Relaxed structures from a DFT study of interstitial H near the interface of amorphous Al2O3 on amorphous In3GaZn2O8

They can include metastable forms and reference structures, such as a clean host or a free molecule. Learned potentials proposed many of the starting structures, and made any amorphous part.

A periodic cell (Al104Ga20HIn60O316Zn40, net moment 1 μB), relaxed in HSE06:
541
Lattice="11 11 0 -11 11 0 0 0 26.1985" pbc="T T T"
O -3.46 9.465 0.244
O 7.54 9.465 0.244
O 0.331 10.059 0.204
O 0.331 21.058 0.204
In -2.754 3.52 0.397
In -2.755 14.52 0.397
O -5.468 7.182 0.612
O 5.532 7.182 0.611
In 2.584 3.748 0.659
In 2.585 14.748 0.659
Zn -4.071 11.225 0.8
Zn 6.929 11.225 0.8
Zn -7.399 11.335 0.77
Zn 3.6 11.335 0.769
O -1.753 5.165 1.025
Ga -5.256 5.3 1.045
O -1.754 16.164 1.026
Ga -5.257 16.3 1.045
In 3.464 7.463 1.094
O 1.312 7.708 1.135
In -1.617 9.087 1.081
O -5.004 14.191 1.137
O 5.995 14.192 1.137
In 3.465 18.463 1.095
O 1.312 18.707 1.135
In -1.617 20.087 1.08
O 3.873 5.219 1.415
In 0.104 6.005 1.418
O 3.873 16.219 1.415
In 0.104 17.004 1.417
Zn 0.06 2.406 1.614
Zn 0.06 13.406 1.613
O -1.812 2.254 1.708
O -7.728 9.668 1.746
O 3.272 9.669 1.745
O -1.812 13.254 1.709
Zn -9.665 9.709 1.95
Zn 1.334 9.709 1.95
O -7.696 13.029 1.919
O 3.304 13.029 1.918
O 1.055 3.965 2.272
O 1.055 14.966 2.272
O -1.532 7.484 2.401
O -5.136 11.126 2.429
O 5.864 11.126 2.428
O -1.531 18.483 2.401
O -2.136 10.493 2.58
O 8.864 10.493 2.579
O -10.13 11.786 2.574
O 0.87 11.787 2.574
Zn -2.526 5.72 2.726
Zn -2.526 16.72 2.727
O -4.466 5.667 2.751
In -5.635 13.124 2.773
In 5.365 13.124 2.772
O -4.466 16.667 2.751
O -7.085 7.26 3.149
O 3.914 7.26 3.148
Zn 4.133 5.169 3.42
Zn 4.134 16.169 3.421
Zn -2.118 2.701 3.542
Ga -0.666 11.079 3.504
Ga 10.333 11.078 3.505
Ga -8.646 12.529 3.478
Ga 2.355 12.53 3.478
Zn -2.118 13.701 3.542
O 0.577 6.491 3.607
In -6.738 9.433 3.582
O 0.257 9.432 3.635
In 4.262 9.433 3.581
O 0.578 17.491 3.607
O 0.257 20.431 3.635
O -1.553 4.486 4.023
O -3.833 12.954 3.952
O 7.167 12.954 3.952
O -1.553 15.486 4.024
Ga -0.791 7.724 4.111
Ga -0.79 18.724 4.109
O -4.861 8.926 4.194
O 6.139 8.926 4.193
In -3.738 10.694 4.157
In 7.261 10.694 4.155
O -6.258 14.502 4.178
O 4.742 14.501 4.177
In 0.656 4.425 4.311
Zn 2.321 7.09 4.297
O -7.473 11.335 4.29
O 3.527 11.335 4.289
In 0.657 15.425 4.311
Zn 2.321 18.09 4.298
O -0.957 1.469 4.616
In -4.563 6.899 4.584
In 6.437 6.899 4.583
O -0.96 12.468 4.617
O 2.674 5.256 4.834
O 2.675 16.256 4.835
O 1.777 2.57 4.886
O 1.777 13.57 4.887
O -2.454 7.134 4.995
O -2.454 18.133 4.994
O -8.058 8.688 5.232
O 2.941 8.689 5.231
Zn 1.185 9.48 5.391
Zn 1.186 20.479 5.391
O -2.18 10.165 5.597
O 8.822 10.165 5.593
In -4.687 13.881 5.616
In 6.313 13.881 5.616
O -4.137 4.992 5.68
O -4.136 15.993 5.68
O -0.161 8.09 5.89
O -0.161 19.09 5.89
Zn -6.667 11.503 6.045
O -4.648 11.489 5.995
Zn 4.332 11.502 6.045
O 6.351 11.488 5.993
In -2.033 4.971 6.057
In -2.033 15.97 6.058
In 3.117 3.876 6.226
In 3.116 14.877 6.228
O 0.115 4.852 6.283
O -5.831 6.934 6.264
O 5.167 6.933 6.261
O 0.116 15.853 6.285
Zn 1.162 1.586 6.527
In -1.846 12.04 6.487
In 9.156 12.04 6.486
Zn 1.164 12.585 6.527
O -6.48 13.388 6.61
O 4.519 13.388 6.608
O -2.886 2.941 6.75
In -2.117 8.398 6.833
O -2.887 13.941 6.752
In -2.117 19.398 6.828
O -9.84 10.652 6.874
O 1.161 10.65 6.875
Zn 0.374 6.569 7.065
In -7.108 8.248 7.12
In 3.891 8.247 7.118
Zn 0.375 17.57 7.066
Zn -5.14 5.466 7.311
Zn -5.142 16.466 7.309
O -0.403 2.035 7.492
O -0.403 13.037 7.487
O -1.653 6.407 7.637
O -6.678 10.278 7.599
O 4.323 10.277 7.597
O -1.652 17.407 7.637
O 2.127 2.815 7.756
O 2.126 13.815 7.758
O 1.784 7.754 7.864
O 1.783 18.757 7.864
O -3.819 8.733 7.967
O 7.179 8.73 7.959
In -4.554 10.749 8.001
In 6.446 10.748 7.998
O 4.168 4.705 8.076
O 4.169 15.705 8.076
Ga 0.932 9.46 8.227
Ga 0.931 20.463 8.227
O 8.365 11.547 8.399
O -2.635 11.551 8.404
In -6.994 13.522 8.701
In 4.008 13.52 8.698
O -0.816 9.131 8.79
In 7.783 13.769 8.848
O -0.818 20.137 8.792
O -4.18 4.814 8.918
O -5.043 12.706 8.931
O 5.96 12.708 8.928
In -3.224 13.769 8.85
O -4.181 15.816 8.917
In 0.366 2.996 9.112
In 0.361 13.998 9.108
Zn -2.367 5.586 9.249
O -6.622 8.012 9.212
O 4.375 8.01 9.211
Zn -2.368 16.587 9.248
O -1.564 3.834 9.713
O -1.571 14.832 9.716
Zn 2.255 7.505 9.815
O -9.166 9.633 9.835
O 1.834 9.63 9.836
Zn 2.254 18.509 9.816
In -4.448 8.133 9.862
In 6.551 8.128 9.852
In -7.031 10.081 9.852
In 3.97 10.079 9.852
In 4.795 5.211 10.04
O -7.705 12.038 9.973
O 3.292 12.035 9.966
In 4.794 16.213 10.04
O -4.921 10.159 10.172
O 6.081 10.154 10.167
In -1.736 11.089 10.197
In 9.27 11.088 10.191
O -0.107 1.291 10.331
Ga -0.868 8.056 10.343
O -0.111 12.292 10.327
Ga -0.872 19.06 10.344
O 1.789 3.771 10.394
O -2.512 7.191 10.408
O 1.776 14.786 10.39
O -2.514 18.192 10.406
O 0.505 6.914 10.636
O 0.502 17.92 10.637
Zn -9.453 11.434 10.664
Zn 1.544 11.434 10.65
O -6.409 14.261 10.71
O 4.583 14.262 10.709
Zn -5.055 12.647 10.929
O -3.036 12.681 10.891
Zn 5.951 12.651 10.921
O 7.972 12.681 10.881
O 3.186 6.319 11.049
O 3.184 17.323 11.047
O -5.016 6.508 11.132
O 5.984 6.51 11.128
O -1.177 9.516 11.523
O -1.18 20.517 11.525
Ga -8.039 13.826 11.572
Ga 2.947 13.844 11.564
In -1.799 2.976 11.885
In 1.39 5.336 11.851
In -1.805 13.981 11.886
In 1.379 16.349 11.853
O -7.286 9.532 12.014
O 3.72 9.532 12.017
Zn -3.163 6.414 12.157
Zn -3.167 17.422 12.159
In -6.539 7.477 12.291
In 4.463 7.477 12.29
O -8.901 12.354 12.305
O 2.084 12.368 12.29
O -0.17 3.997 12.438
O -0.173 14.997 12.444
O -3.058 4.551 12.627
O -3.06 15.558 12.63
O -4.797 8.539 12.732
O 6.208 8.529 12.739
O -5.652 12.219 12.696
O 5.394 12.206 12.688
O 2.887 4.148 12.848
Zn -5.494 10.329 12.803
Zn 5.522 10.321 12.804
O 2.882 15.165 12.842
O -0.977 1.417 13.311
Ga -1.097 8.975 13.308
O -0.984 12.416 13.31
Ga -1.097 19.976 13.31
O -2.325 7.594 13.51
O -2.322 18.592 13.514
Ga 0.843 1.459 13.602
Ga 0.834 12.46 13.599
O 0.607 8.398 13.749
In -8.546 9.449 13.662
In 2.455 9.443 13.66
O 0.607 19.4 13.749
O 0.856 5.689 13.999
O 3.396 7.524 14.011
O 0.85 16.692 14.001
O 3.394 18.53 14.01
Al -0.054 4.226 14.163
H 3.503 12.868 14.176
Ga -5.101 13.037 14.217
Ga 5.893 13.035 14.226
Al -0.056 15.228 14.169
Al -3.488 4.211 14.303
O -5.33 14.88 14.26
O 5.675 14.881 14.261
Al -3.493 15.216 14.304
Zn 3.838 4.473 14.388
Zn 3.836 15.446 14.392
O -3.296 13.418 14.466
O 7.704 13.414 14.472
In -3.893 8.512 14.603
In 7.11 8.508 14.61
O -9.645 10.971 14.565
O 1.356 10.971 14.556
O 0.938 2.897 14.744
O -4.651 10.463 14.688
O 6.348 10.457 14.699
O 0.936 13.896 14.746
O -1.584 9.945 14.829
O 9.413 9.944 14.832
Al 0.729 7.098 14.954
Al 0.729 18.101 14.956
O -1.559 4.491 15.057
O -1.561 15.49 15.066
In -1.859 12.089 15.217
In 9.145 12.089 15.217
O -3.728 5.694 15.376
O -3.73 16.696 15.377
O -7.95 9.38 15.73
O 3.048 9.379 15.727
O 4.039 5.771 15.919
O -0.812 7.262 15.866
Al -7.376 7.63 15.856
Al 3.624 7.63 15.859
O -5.753 12.575 15.94
O 4.04 16.77 15.914
O -0.81 18.264 15.87
Al -2.038 5.97 15.965
O -5.391 7.68 15.955
O 5.608 7.678 15.959
O 5.281 12.579 15.972
Al -2.04 16.974 15.969
O 1.906 6.876 16.215
O 1.907 17.878 16.215
O 3.008 3.532 16.291
Al -1.247 8.971 16.307
Al -9.184 10.535 16.269
Al 1.815 10.534 16.265
Al -4.853 11.068 16.306
Al 6.163 11.062 16.318
O 3.01 14.532 16.301
Al -1.248 19.973 16.312
Al -5.244 5.858 16.407
Al 5.755 5.857 16.409
Al 1.219 2.652 16.505
Al 1.218 13.651 16.511
O -2.936 8.486 16.624
O 8.065 8.476 16.629
O -0.616 2.076 16.686
Al 2.37 5.197 16.708
O -0.619 13.076 16.686
Al 2.373 16.199 16.708
O -3.173 11.417 16.796
O 7.845 11.404 16.805
O 0.279 9.731 16.934
O 2.046 12.15 16.886
O -8.955 12.152 16.888
O 0.278 20.732 16.937
O 0.645 4.324 17.045
Al -6.463 13.874 16.964
Al 4.543 13.876 16.975
O 0.645 15.326 17.042
O -5.272 15.188 17.236
O 5.728 15.193 17.242
Al -1.226 3.594 17.393
O 5.491 9.848 17.407
O -5.512 9.853 17.401
Al -1.228 14.597 17.388
O -2.112 5.177 17.549
Al -4.475 8.282 17.496
Al 6.524 8.277 17.5
O -2.115 16.18 17.552
O -2.963 13.906 17.831
O 8.038 13.904 17.832
O -7.167 7.761 17.868
O 3.832 7.761 17.868
O -4.387 6.421 17.971
O -4.391 17.416 17.975
Al -3.739 4.475 18.12
Al -3.742 15.475 18.121
O -8.421 10.275 18.221
O 2.579 10.274 18.22
Al -6.929 9.415 18.341
Al 4.071 9.414 18.343
Al -3.092 12.251 18.347
Al 7.912 12.25 18.351
O 2.532 5.319 18.46
O -6.804 13.046 18.46
O 4.191 13.048 18.468
O 2.531 16.321 18.459
Al 0.822 9.641 18.673
Al 2.532 12.149 18.718
Al -8.466 12.151 18.717
Al 0.821 20.642 18.675
O 1.421 2.592 18.817
O 1.419 13.592 18.808
Al 2.686 6.979 18.956
Al 2.687 17.981 18.956
Al 1.086 4.391 19.086
Al 1.085 15.391 19.083
O -0.805 3.517 19.186
O 1.31 8.023 19.166
O -4.541 11.637 19.164
O 6.458 11.636 19.164
O -0.806 14.517 19.183
O 1.31 19.024 19.167
O -4.203 8.563 19.25
O 6.796 8.559 19.254
O -0.861 9.119 19.275
O -0.862 20.119 19.276
O -1.681 11.912 19.365
O 9.321 11.914 19.372
Al -0.121 1.876 19.544
O 0.025 5.78 19.451
Al -0.123 12.876 19.539
O 0.025 16.781 19.451
O -10.229 11.227 19.566
O 0.772 11.228 19.562
Al -3.808 6.834 19.697
Al -3.808 17.831 19.701
O -3.519 4.775 19.875
Al -1.582 5.069 19.949
Al -0.355 7.466 19.911
O -3.521 15.774 19.876
Al -1.583 16.068 19.947
Al -0.356 18.465 19.911
O -2.095 6.838 20.031
Al -5.938 12.577 19.972
Al 5.061 12.576 19.975
O -2.095 17.837 20.032
O -6.494 9.396 20.135
O 4.506 9.395 20.137
Al -4.645 10.027 20.283
Al 6.355 10.026 20.284
Al -1.535 10.383 20.26
Al 9.466 10.384 20.263
O -7.666 11.915 20.404
O 3.331 11.913 20.408
O 3.409 6.809 20.553
O 3.409 17.809 20.552
O 1.815 4.342 20.91
O -5.091 6.426 20.878
O 5.908 6.425 20.882
O 1.815 15.341 20.907
O -5.109 13.872 20.974
O 5.892 13.871 20.974
O -3.049 10.241 21.056
O 7.951 10.24 21.057
O 0.427 1.925 21.282
Al -6.199 7.804 21.292
Al 4.801 7.804 21.293
O 0.427 12.926 21.277
Al -4.887 15.671 21.329
Al 6.115 15.672 21.327
O -5.45 11.405 21.381
O 5.55 11.405 21.382
Al -7.227 10.518 21.476
Al 3.771 10.515 21.477
Al -10.067 11.212 21.468
Al 0.934 11.213 21.465
O -1.185 4.662 21.628
O 0.126 7.456 21.624
O 2.057 9.849 21.552
O -8.941 9.85 21.553
O -1.186 15.661 21.627
Al 2.918 16.526 21.648
O 0.126 18.457 21.624
Al 2.919 5.527 21.65
O -0.611 10.433 21.738
O 10.389 10.431 21.741
O -4.863 8.832 21.957
O 6.137 8.832 21.959
Al 1.349 3.125 22.093
Al 1.349 14.124 22.091
O 4.333 4.602 22.221
O 4.334 15.603 22.219
Al -4.512 12.714 22.305
Al 6.489 12.714 22.305
Al 1.672 8.178 22.39
Al 1.673 19.178 22.39
Al 0.081 5.78 22.518
Al 0.081 16.78 22.517
O -7.404 8.287 22.583
O 3.596 8.29 22.583
Al -3.474 9.609 22.643
Al 7.526 9.608 22.644
O -2.854 13.32 22.695
O 8.146 13.32 22.696
O -3.845 4.877 22.837
O 1.855 6.329 22.806
O -3.845 15.876 22.838
O 1.854 17.327 22.804
Al -2.198 4.132 22.984
O -8.267 13.437 23.018
O 2.733 13.439 23.017
Al -2.198 15.132 22.983
O 0.607 4.069 23.336
O -7.043 10.939 23.285
O 3.956 10.939 23.286
O 0.606 15.068 23.335
Al -0.586 10.01 23.428
O -10.007 11.432 23.435
O 0.993 11.434 23.432
Al -0.586 21.008 23.43
O -2.061 8.919 23.459
Al -6.882 14.416 23.52
Al 4.119 14.418 23.52
O -2.061 19.918 23.461
O -3.999 11.105 23.555
O 7.001 11.106 23.556
O -5.441 13.401 23.69
O 5.559 13.401 23.69
O -1.228 5.907 23.751
O -1.229 16.906 23.75
O 0.708 8.822 23.858
Al -8.375 11.874 23.879
Al 2.624 11.876 23.877
O 0.708 19.82 23.859
O -6.034 6.45 24.096
O 4.966 6.452 24.095
Al -4.487 5.777 24.24
Al -6.898 7.917 24.212
Al 4.101 7.918 24.212
Al -4.488 16.776 24.241
Al -5.614 10.815 24.333
Al 5.386 10.816 24.333
Al -2.471 12.528 24.256
Al 8.528 12.527 24.257
Al -1.798 7.399 24.405
Al -1.798 18.398 24.406
O -1.675 3.372 24.604
O -1.194 11.33 24.559
O 9.806 11.33 24.561
O -1.676 14.372 24.604
O -3.49 7.134 24.833
O -5.656 9.113 24.807
O 5.344 9.114 24.807
O -3.49 18.133 24.834
Al 0.061 3.828 24.969
Al 0.061 14.827 24.968
O 2.777 8.054 25.347
O -7.009 14.389 25.304
O 3.991 14.389 25.303
O 2.778 19.053 25.348
Al 0.511 0.591 25.352
Al 0.511 11.591 25.351
O -4.42 4.638 25.592
Al 0.976 8.409 25.619
O -8.67 11.607 25.552
O 2.329 11.608 25.55
O -3.559 12.795 25.644
O 7.441 12.795 25.644
Al -5.334 13.579 25.591
Al 5.666 13.579 25.591
O -4.422 15.638 25.593
Al 0.977 19.408 25.62
O -0.784 7.783 25.785
Al -4.498 8.222 25.814
Al 6.502 8.222 25.814
O -5.829 11.761 25.824
O 5.17 11.761 25.824
O -0.783 18.782 25.785
O 0.43 2.307 25.852
O 0.429 13.307 25.852
O 1.01 4.918 25.98
O 1.01 15.918 25.979
